Relaxed surfaces of GeSi7 (P-43m)

Miller indices refer to the conventional cell with roughly a = 5.5 Å. A slab's termination, or an adsorbate's site, needn't be the most stable one. Unless it was free, the lattice is the bulk crystal's, which may come from another functional.

A (100) slab (6 Ge and 42 Si atoms), relaxed in r2SCAN+rVV10 with the first 16 atoms held:
48
Lattice="7.7199 0 0 0 7.7199 0 0 0 28.8985" pbc="T T F"
Ge 0 0 12.409
Si 3.86 0 12.409
Si 0 3.86 12.409
Ge 3.86 3.86 12.409
Si 1.949 0 13.787
Si 5.771 0 13.787
Si 1.911 3.86 13.787
Si 5.809 3.86 13.787
Si 1.93 1.93 15.138
Si 5.79 1.93 15.138
Si 1.93 5.79 15.138
Si 5.79 5.79 15.138
Si 0 1.949 16.49
Si 3.86 1.911 16.49
Si 0 5.771 16.49
Si 3.86 5.809 16.49
Ge 0 0.618 6.71
Ge 3.86 3.244 6.71
Si 3.86 0.948 7.565
Si 0 2.914 7.566
Si 1.83 0.076 8.281
Si 5.89 0.076 8.281
Si 2.03 3.786 8.281
Si 5.69 3.786 8.281
Si 1.93 5.791 9.571
Si 5.79 5.791 9.571
Si 1.93 1.931 9.772
Si 5.79 1.931 9.772
Si 0 5.761 10.968
Si 3.86 5.82 10.968
Si 0 1.94 11.093
Si 3.86 1.92 11.093
Ge 3.86 3.858 17.803
Ge 0 7.718 17.803
Si 3.86 -0.001 17.929
Si 0 3.86 17.929
Si 1.86 0.012 19.257
Si 5.86 0.012 19.257
Si 2.001 3.871 19.257
Si 5.719 3.871 19.257
Si 2.006 1.925 20.641
Si 5.714 1.925 20.641
Si 1.852 5.785 20.64
Si 5.868 5.785 20.64
Si 0 2.903 21.368
Si 3.86 6.759 21.368
Si 3.86 1.27 21.967
Si 0 5.134 21.973

A (100) slab (6 Ge and 42 Si atoms), relaxed in r2SCAN+rVV10:
48
Lattice="5.4588 0 0 0 10.9176 0 0 0 30.2764" pbc="T T F"
Ge 4.66 10.757 6.943
Si 3.14 8.966 7.703
Si 4.128 6.929 8.142
Si 1.048 9.757 8.316
Si 3.757 1.638 8.477
Si 2.111 3.379 8.675
Si 2.844 5.467 9.532
Si 0.074 2.664 9.661
Si 5.456 8.146 9.659
Si 2.626 10.898 9.738
Si 1.415 6.766 10.945
Si 4.178 4.108 10.979
Si 4.075 9.497 11.026
Si 1.309 1.308 11.155
Si 2.764 2.732 12.362
Ge 0.047 5.468 12.407
Si 2.712 8.138 12.378
Ge 5.378 10.864 12.485
Si 4.04 1.372 13.815
Si 1.408 4.069 13.771
Si 4.101 6.825 13.771
Si 1.356 9.49 13.791
Si 0.016 2.707 15.115
Si 2.769 5.434 15.129
Si 2.69 10.892 15.147
Si 5.443 8.166 15.161
Si 1.358 1.366 16.505
Si 4.102 4.032 16.485
Si 1.419 6.831 16.461
Si 4.051 9.528 16.505
Ge 0.081 5.405 17.792
Ge 5.412 0.009 17.87
Si 2.746 2.68 17.899
Si 2.695 8.19 17.914
Si 4.15 6.767 19.121
Si 4.043 1.307 19.332
Si 1.384 4.038 19.25
Si 1.28 9.566 19.297
Si 2.833 5.439 20.538
Si 0.003 2.687 20.617
Si 5.384 8.123 20.615
Si 2.615 0.008 20.744
Si 3.348 8.837 21.602
Si 1.702 7.097 21.799
Si 4.411 4.298 21.961
Si 1.331 1.47 22.134
Si 2.319 3.508 22.574
Ge 0.798 5.298 23.333

A (311) slab (7 Ge and 49 Si atoms), relaxed in r2SCAN+rVV10 with the first 20 atoms held:
56
Lattice="7.7199 0 0 3.86 12.802 0 0 0 25.4053" pbc="T T F"
Si 1.93 1.746 11.472
Si 5.79 1.746 11.472
Ge 3.86 8.147 11.472
Si 7.72 8.147 11.472
Si 1.949 4.068 11.872
Si 5.771 4.068 11.872
Si 3.86 10.497 11.888
Si 7.72 10.463 11.904
Si 3.86 4.655 13.118
Ge 7.72 4.655 13.118
Si 5.79 11.056 13.118
Si 9.65 11.056 13.118
Si 1.911 0.576 13.518
Si 5.809 0.576 13.518
Si 3.86 6.972 13.549
Si 7.72 7.005 13.534
Ge 3.86 1.164 14.764
Si 7.72 1.164 14.764
Si 5.79 7.565 14.764
Si 9.65 7.565 14.764
Si 3.839 7.07 7.032
Si 7.741 7.066 7.045
Si 5.788 8.167 7.791
Si 9.652 8.197 7.922
Ge 6.97 2.824 8.462
Si 3.875 5.135 8.522
Si 4.648 2.899 8.608
Si 7.703 5.149 8.556
Si 9.673 10.309 8.908
Si 5.773 10.182 8.98
Si 3.868 11.45 9.71
Ge 7.718 11.473 9.686
Si 1.941 5.282 9.858
Si 5.777 5.385 9.899
Si 7.695 1.149 10.145
Si 3.886 1.201 10.148
Si 5.809 7.864 10.184
Si 9.631 7.619 10.253
Si 5.849 9.859 15.111
Si 9.594 9.867 15.11
Si 7.727 3.548 15.256
Si 3.867 3.591 15.286
Ge 3.861 10.145 16.401
Si 1.936 4.317 16.508
Si 5.823 4.271 16.505
Si 7.721 10.231 16.474
Si 5.908 6.682 16.941
Si 3.96 12.559 16.892
Si 7.668 12.66 16.869
Si 9.513 6.714 16.96
Si 3.863 7.763 17.231
Si 5.857 0.758 17.55
Si 1.09 2.58 17.811
Ge 7.698 8.059 18.069
Si 1.926 0.493 18.168
Si 6.506 2.811 18.237

A (111) slab (4 Ge and 28 Si atoms), relaxed in r2SCAN+rVV10 with the first 16 atoms held:
32
Lattice="7.7199 0 0 3.86 6.6856 0 0 0 24.1505" pbc="T T F"
Si 3.86 2.229 10.132
Si 7.72 2.25 10.102
Si 5.809 5.561 10.102
Si 9.631 5.561 10.102
Ge 0 0 10.897
Si 3.86 0 10.897
Si 1.93 3.343 10.897
Si 5.79 3.343 10.897
Si 0 0 13.284
Si 3.86 0.022 13.253
Si 1.949 3.332 13.253
Si 5.771 3.332 13.253
Si 1.93 1.114 14.049
Si 5.79 1.114 14.049
Si 3.86 4.457 14.049
Ge 7.72 4.457 14.049
Si 7.72 4.457 6.54
Si 1.862 1.075 7.331
Si 5.858 1.075 7.331
Si 3.86 4.535 7.331
Ge 3.86 2.229 7.672
Si 7.72 2.388 7.724
Si 5.928 5.492 7.724
Si 9.512 5.492 7.724
Si 2.058 1.188 16.429
Si 5.661 1.188 16.429
Si 3.86 4.309 16.429
Si 7.72 4.457 16.508
Si 7.72 2.174 16.79
Si 5.743 5.599 16.79
Si 9.697 5.599 16.79
Ge 3.86 2.229 17.71

A (211) slab (5 Ge and 35 Si atoms), relaxed in r2SCAN+rVV10 with the first 16 atoms held:
40
Lattice="7.7199 0 0 0 9.4549 0 0 0 23.9285" pbc="T T F"
Si 1.93 0 10.293
Si 5.79 0 10.293
Si 1.949 2.356 10.282
Si 5.771 2.356 10.282
Ge 0 3.152 11.407
Si 3.86 3.152 11.407
Si 0 5.538 11.407
Si 3.86 5.508 11.429
Si 1.93 6.303 12.521
Si 5.79 6.303 12.521
Si 1.911 8.659 12.511
Si 5.809 8.659 12.511
Si 0 0 13.636
Ge 3.86 0 13.636
Si 3.86 2.387 13.636
Si 0 2.356 13.657
Si 3.758 2.452 6.769
Ge 0.634 9.332 6.874
Si 2.952 0.458 7.489
Si 0.126 2.078 7.529
Si 1.836 5.656 7.719
Si 5.723 3.012 7.994
Si 1.98 3.347 8.066
Si 5.817 5.289 8.529
Ge 3.725 6.254 9.079
Si 0.094 6.303 9.168
Si 3.884 8.642 9.186
Si 0.009 8.675 9.173
Si 1.928 3.185 14.739
Si 5.762 3.223 14.73
Si 1.843 5.546 14.763
Si 5.919 5.572 14.808
Si 3.867 6.522 15.391
Si 7.644 8.461 15.858
Si 3.943 8.787 15.982
Ge 0.043 6.105 16.282
Si 1.807 0.225 16.402
Si 6.691 1.909 16.4
Si 1.255 2.372 16.863
Si 5.904 9.383 17.186

A (211) slab (5 Ge and 35 Si atoms), relaxed in r2SCAN+rVV10 with the first 12 atoms held:
40
Lattice="7.7199 0 0 0 9.4549 0 0 0 25.0535" pbc="T T F"
Si 1.93 0 11.418
Si 5.79 0 11.418
Si 1.911 2.356 11.407
Si 5.809 2.356 11.407
Si 0 3.152 12.532
Ge 3.86 3.152 12.532
Si 3.86 5.538 12.532
Si 0 5.508 12.554
Si 1.93 6.303 13.646
Si 5.79 6.303 13.646
Si 1.949 8.659 13.636
Si 5.771 8.659 13.636
Si 3.86 2.296 7.66
Si 1.953 7.755 7.728
Si 5.767 7.755 7.728
Ge 3.86 9.213 8.006
Si 0 9.065 8.058
Si 0 1.968 8.528
Si 2.038 3.072 9.048
Si 5.681 3.072 9.048
Si 1.956 5.63 9.113
Si 5.764 5.63 9.113
Ge 0 6.258 10.337
Si 3.86 6.268 10.34
Si 3.86 8.611 10.35
Si 0 8.648 10.38
Ge 0 0.067 14.658
Si 3.86 0.053 14.733
Si 0 2.453 14.732
Si 3.86 2.397 14.756
Si 1.928 3.047 15.942
Si 5.792 3.047 15.942
Si 2.034 5.607 16.018
Si 5.686 5.607 16.018
Si 0 6.7 16.545
Si 3.86 8.972 17.029
Si 0 9.059 17.039
Si 1.964 0.912 17.316
Si 5.756 0.912 17.316
Ge 3.86 6.429 17.504

A (311) slab (11 Ge and 77 Si atoms), relaxed in r2SCAN+rVV10 with the first 32 atoms held:
88
Lattice="7.7199 0 0 3.86 12.802 0 0 0 31.9889" pbc="T T F"
Si 3.86 4.655 13.118
Ge 7.72 4.655 13.118
Si 5.79 11.056 13.118
Si 9.65 11.056 13.118
Si 1.911 0.576 13.518
Si 5.809 0.576 13.518
Si 3.86 6.972 13.549
Si 7.72 7.005 13.534
Ge 3.86 1.164 14.764
Si 7.72 1.164 14.764
Si 5.79 7.565 14.764
Si 9.65 7.565 14.764
Si 3.86 3.514 15.179
Si 7.72 3.48 15.195
Si 5.809 9.887 15.164
Si 9.631 9.887 15.164
Si 1.93 4.073 16.41
Si 5.79 4.073 16.41
Ge 3.86 10.474 16.41
Si 7.72 10.474 16.41
Si 7.72 0.023 16.825
Si 1.949 6.395 16.809
Si 5.771 6.395 16.809
Si 7.72 12.791 16.841
Si 1.93 0.582 18.056
Si 5.79 0.582 18.056
Si 3.86 6.983 18.056
Ge 7.72 6.983 18.056
Si 1.911 2.904 18.455
Si 5.809 2.904 18.455
Si 3.86 9.299 18.487
Si 7.72 9.333 18.471
Si 3.849 7.043 7.043
Si 7.728 7.05 7.076
Si 5.781 8.146 7.825
Si 9.657 8.162 7.913
Ge 6.963 2.817 8.431
Si 4.651 2.895 8.586
Si 3.876 5.139 8.559
Si 7.694 5.148 8.583
Si 9.672 10.256 8.903
Si 5.765 10.162 8.986
Si 3.855 11.416 9.707
Ge 7.723 11.441 9.67
Si 1.933 5.308 9.882
Si 5.778 5.413 9.931
Si 7.67 1.107 10.079
Si 3.909 1.159 10.087
Si 5.805 7.882 10.248
Si 9.622 7.66 10.285
Si 1.924 1.677 11.343
Si 5.794 1.679 11.452
Ge 3.841 8.205 11.528
Si 7.726 8.222 11.526
Si 1.95 4.021 11.849
Si 5.77 4.037 11.868
Si 3.844 10.534 11.915
Si 7.736 10.517 11.918
Ge 3.87 3.422 19.701
Si 7.72 3.445 19.749
Si 9.648 9.947 19.675
Si 5.786 9.95 19.672
Si 3.866 5.769 20.074
Si 7.722 5.771 20.097
Si 5.787 12.263 20.134
Si 9.602 12.261 20.144
Si 1.941 6.404 21.242
Si 5.788 6.415 21.249
Ge 7.698 0.001 21.449
Si 7.68 12.729 21.474
Si 5.723 8.718 21.645
Si 9.708 8.703 21.642
Si 3.843 2.334 21.861
Si 7.716 2.417 21.926
Ge 7.716 8.944 22.945
Si 3.852 9.038 23.031
Si 1.961 3.107 23.108
Si 5.766 3.155 23.1
Si 2.043 5.527 23.446
Si 5.625 5.562 23.468
Si 3.803 11.454 23.502
Si 7.791 11.324 23.554
Si 7.705 6.572 23.749
Si 5.843 12.375 24.181
Si 4.926 1.417 24.41
Ge 3.821 6.884 24.605
Si 9.629 12.131 24.759
Si 2.624 1.64 24.852
